Relaxed point defects in Nb2Hf3Si3 (P63/mcm)

Each is one defect in a periodic cell, named by the atoms that it adds and removes. Nearby atoms may have rearranged, and its site needn't be the most stable one. Unless it was free, the lattice is the bulk crystal's, which may come from another functional.

One Hf vacancy (Hf17Nb12Si18), relaxed in r2SCAN:
47
Lattice="3.886 -6.7307 5.3326 -7.772 0 5.3326 -3.886 -6.7307 -5.3326" pbc="T T T"
Si -1.53 -10.803 -1.303
Hf -2.906 -8.41 -1.331
Si -8.602 -6.731 -1.337
Hf -5.854 -6.731 -1.331
Hf -2.906 -5.051 -1.331
Si -1.53 -2.659 -1.303
Nb -3.886 -11.212 -0.001
Nb -3.886 -2.25 -0.001
Hf -0.987 -11.794 1.341
Si -6.249 -10.801 1.34
Si -2.35 -9.388 1.322
Hf -4.866 -8.409 1.328
Si -7.022 -6.731 1.338
Si 0.827 -6.731 1.336
Hf -4.866 -5.053 1.328
Si -2.35 -4.073 1.322
Si -6.249 -2.661 1.34
Hf -0.987 -1.668 1.341
Hf -1.912 -6.731 1.353
Nb -3.883 -11.222 2.659
Nb -7.767 -8.978 2.68
Nb 0.007 -8.988 2.664
Nb -7.767 -4.484 2.68
Nb 0.007 -4.474 2.664
Nb -3.883 -2.24 2.659
Hf -6.791 -11.772 4
Si -1.534 -10.82 4.003
Si -5.421 -9.383 3.975
Hf -2.899 -8.436 3.994
Si -8.59 -6.731 4.007
Hf -5.847 -6.731 4.007
Si -0.819 -6.731 4
Hf 1.936 -6.731 3.994
Hf -2.899 -5.026 3.994
Si -5.421 -4.079 3.975
Si -1.534 -2.642 4.003
Hf -6.791 -1.689 4
Nb -3.887 -11.22 5.324
Nb -7.759 -8.98 5.347
Nb -7.759 -4.481 5.347
Nb -3.887 -2.242 5.324
Hf -1.951 -6.731 6.649
Si -6.219 -10.918 6.668
Hf -4.893 -8.46 6.668
Si 0.795 -6.731 6.661
Hf -4.893 -5.002 6.668
Si -6.219 -2.543 6.668

One Nb vacancy (Hf18Nb11Si18), relaxed in r2SCAN:
47
Lattice="3.886 -6.7307 5.3326 -7.772 0 5.3326 -3.886 -6.7307 -5.3326" pbc="T T T"
Si -1.52 -10.793 -1.338
Hf -2.906 -8.435 -1.339
Si -8.601 -6.729 -1.326
Hf -5.855 -6.736 -1.337
Hf -2.889 -5.036 -1.33
Si -1.533 -2.642 -1.331
Nb -3.862 -11.204 0
Nb -7.772 -8.974 0.037
Nb 0 -4.515 0
Hf -0.986 -11.761 1.339
Si -6.25 -10.812 1.331
Si -2.336 -9.382 1.338
Hf -4.855 -8.441 1.33
Hf -9.692 -6.714 1.33
Si -6.941 -6.737 1.331
Hf -1.92 -6.727 1.339
Si 0.815 -6.748 1.338
Hf -4.867 -5.023 1.337
Si -2.356 -4.084 1.326
Si -6.245 -2.649 1.326
Hf -0.989 -1.703 1.337
Nb 0 -8.974 2.56
Nb -3.886 -11.213 2.666
Nb -7.776 -4.49 2.666
Nb 0.004 -4.49 2.666
Nb -3.886 -2.244 2.666
Nb -7.772 -8.974 2.772
Hf -6.786 -11.761 3.993
Si -1.522 -10.812 4.002
Si -5.436 -9.382 3.995
Hf -2.917 -8.441 4.003
Si -8.587 -6.748 3.995
Hf -5.852 -6.727 3.993
Si -0.831 -6.737 4.002
Hf 1.92 -6.714 4.003
Hf -2.905 -5.023 3.995
Si -5.416 -4.084 4.007
Si -1.527 -2.649 4.007
Hf -6.783 -1.703 3.995
Nb -3.91 -11.204 5.333
Nb 0 -8.974 5.295
Si -6.252 -10.793 6.671
Hf -4.866 -8.435 6.672
Hf -1.917 -6.736 6.67
Si 0.829 -6.729 6.659
Hf -4.883 -5.036 6.663
Si -6.239 -2.642 6.664

One Si vacancy (Hf18Nb12Si17), relaxed in r2SCAN:
47
Lattice="3.886 -6.7307 5.3326 -7.772 0 5.3326 -3.886 -6.7307 -5.3326" pbc="T T T"
Hf -5.853 -6.731 -1.398
Si -1.53 -10.796 -1.341
Hf -2.913 -8.417 -1.328
Si -8.591 -6.731 -1.326
Hf -2.913 -5.045 -1.328
Si -1.53 -2.666 -1.341
Nb -3.898 -11.2 -0.003
Nb -7.767 -8.953 -0.003
Nb 0.004 -8.982 0.011
Nb -7.767 -4.508 -0.003
Nb 0.004 -4.479 0.011
Nb -3.898 -2.262 -0.003
Hf -0.982 -11.762 1.331
Si -6.256 -10.797 1.33
Si -2.376 -9.369 1.337
Hf -4.892 -8.387 1.337
Hf -9.571 -6.731 1.338
Hf -1.909 -6.731 1.325
Hf -4.892 -5.075 1.337
Si -2.376 -4.092 1.337
Si -6.256 -2.664 1.33
Hf -0.982 -1.7 1.331
Si 0.827 -6.731 1.353
Nb -3.897 -11.204 2.658
Nb -7.762 -8.954 2.67
Nb 0.004 -8.982 2.667
Nb -7.762 -4.507 2.67
Nb 0.004 -4.479 2.667
Nb -3.897 -2.257 2.658
Hf -6.792 -11.745 3.99
Si -1.535 -10.832 3.991
Si -5.409 -9.372 4.015
Hf -2.898 -8.441 4.006
Si -8.579 -6.731 3.989
Si -0.824 -6.731 4.009
Hf 1.931 -6.731 3.992
Hf -2.898 -5.021 4.006
Si -5.409 -4.09 4.015
Si -1.535 -2.629 3.991
Hf -6.792 -1.717 3.99
Hf -5.836 -6.731 4.07
Si 0.812 -6.731 6.633
Si -6.23 -10.834 6.666
Hf -4.877 -8.441 6.661
Hf -1.942 -6.731 6.672
Hf -4.877 -5.02 6.661
Si -6.23 -2.628 6.666
